Relaxed structures: Fm-3m Ag(110) on Pnma GdScO3(001)

4 cells of Ag(110) on 1 of GdScO3(001), with [1-10] along [100]; the film is strained by −0.6% and −3.1% in the plane and +2.4% along its normal. The learned potential PET-MAD placed the film on the substrate, for up to three pairs of terminations. DFT then relaxed up to 6 Å on each side of the interface, with the rest of the substrate held and the rest of the film rigid, and the same atoms of each slab alone.

The interface (Ag32Gd14O42Sc14), relaxed in r2SCAN+rVV10:
102
Lattice="5.7402 0 0 0 7.9097 0 0 0 43.2" pbc="T T F"
O 2.095 0.186 6.558
O 2.091 3.765 6.552
O 0.332 5.931 6.812
Gd 3.09 1.98 7.283
Sc 0.225 3.996 7.328
Gd 2.606 5.934 7.332
Sc 0.225 7.867 7.334
O 5.368 1.976 7.604
O 4.079 4.5 8.397
O 4.083 7.359 8.399
O 1.089 4.39 9.085
O 1.095 7.461 9.084
O 2.531 1.977 9.353
Gd 5.375 5.927 9.865
Sc 2.909 3.97 10.026
Sc 2.911 7.892 10.027
Gd 0.374 1.979 10.14
O 3.208 5.932 10.732
O 4.622 0.579 11.07
O 4.623 3.38 11.069
O 1.757 0.512 11.684
O 1.757 3.443 11.684
O 0.299 5.932 12.045
Gd 3.228 1.977 12.626
Sc 0 0 12.725
Sc 0 3.955 12.725
Gd 2.512 5.932 12.825
O 5.441 1.977 13.405
O 3.983 4.467 13.766
O 3.983 7.398 13.766
O 1.113 4.467 14.41
O 1.113 7.398 14.41
O 2.571 1.977 14.771
Gd 5.382 5.932 15.351
Sc 2.87 0 15.451
Sc 2.87 3.955 15.451
Gd 0.358 1.977 15.55
O 3.169 5.932 16.131
O 4.627 0.512 16.492
O 4.627 3.443 16.492
O 1.757 0.512 17.135
O 1.757 3.443 17.135
O 0.299 5.932 17.496
Gd 3.228 1.977 18.077
Sc 0 0 18.176
Sc 0 3.955 18.176
Gd 2.512 5.932 18.276
O 5.441 1.977 18.856
O 3.983 4.467 19.217
O 3.983 7.398 19.217
O 1.158 4.482 19.83
O 1.158 7.382 19.83
O 2.577 1.977 20.255
Gd 5.361 5.932 20.785
Sc 2.857 0.017 20.901
Sc 2.857 3.938 20.9
Gd 0.364 1.977 21.027
O 3.126 5.932 21.567
O 4.767 0.264 21.714
O 4.767 3.69 21.714
O 1.716 0.517 22.639
O 1.716 3.438 22.639
O 0.3 5.932 23.157
Sc 5.545 0.024 23.506
Sc 5.545 3.931 23.506
Gd 2.543 5.932 23.643
Gd 2.968 1.977 23.946
O 5.234 1.977 23.88
O 3.709 4.199 24.404
O 3.709 7.665 24.404
Ag 1.433 3.96 26.489
Ag 4.324 4.006 26.522
Ag 1.433 7.902 26.489
Ag 4.324 7.856 26.522
Ag 2.869 1.976 27.85
Ag 0.001 1.976 27.863
Ag 0.027 5.931 27.923
Ag 2.853 5.931 27.956
Ag 1.432 0.022 29.413
Ag 4.309 0.013 29.381
Ag 1.432 3.931 29.413
Ag 4.309 3.94 29.381
Ag 2.868 1.976 30.871
Ag 5.735 1.976 30.873
Ag 2.866 5.931 30.872
Ag 5.737 5.931 30.877
Ag 1.43 3.954 32.364
Ag 4.3 3.954 32.364
Ag 1.43 7.908 32.364
Ag 4.3 7.908 32.364
Ag 2.869 1.976 33.829
Ag 5.739 1.976 33.829
Ag 2.869 5.931 33.829
Ag 5.739 5.931 33.829
Ag 1.432 3.954 35.346
Ag 4.302 3.954 35.346
Ag 1.432 7.909 35.346
Ag 4.302 7.909 35.346
Ag 2.865 1.976 36.731
Ag 5.735 1.976 36.731
Ag 2.865 5.931 36.731
Ag 5.735 5.931 36.731

The strained slab of Fm-3m Ag(110) alone (Ag32), relaxed in r2SCAN+rVV10:
32
Lattice="5.7402 0 0 0 7.9097 0 0 0 24" pbc="T T F"
Ag 1.386 3.953 6.891
Ag 4.257 3.953 6.891
Ag 1.386 7.908 6.891
Ag 4.257 7.908 6.891
Ag 2.823 1.975 8.277
Ag 5.693 1.975 8.277
Ag 2.823 5.93 8.277
Ag 5.693 5.93 8.277
Ag 1.388 3.951 9.793
Ag 4.259 3.951 9.793
Ag 1.388 7.906 9.793
Ag 4.259 7.906 9.793
Ag 2.822 1.973 11.258
Ag 5.693 1.973 11.258
Ag 2.822 5.928 11.258
Ag 5.693 5.928 11.258
Ag 1.386 3.95 12.741
Ag 4.257 3.95 12.741
Ag 1.386 7.905 12.741
Ag 4.257 7.905 12.741
Ag 2.825 1.972 14.207
Ag 5.695 1.972 14.207
Ag 2.825 5.927 14.207
Ag 5.695 5.927 14.207
Ag 1.389 3.95 15.724
Ag 4.259 3.95 15.724
Ag 1.389 7.905 15.724
Ag 4.259 7.905 15.724
Ag 2.822 1.973 17.109
Ag 5.692 1.973 17.109
Ag 2.822 5.928 17.109
Ag 5.692 5.928 17.109
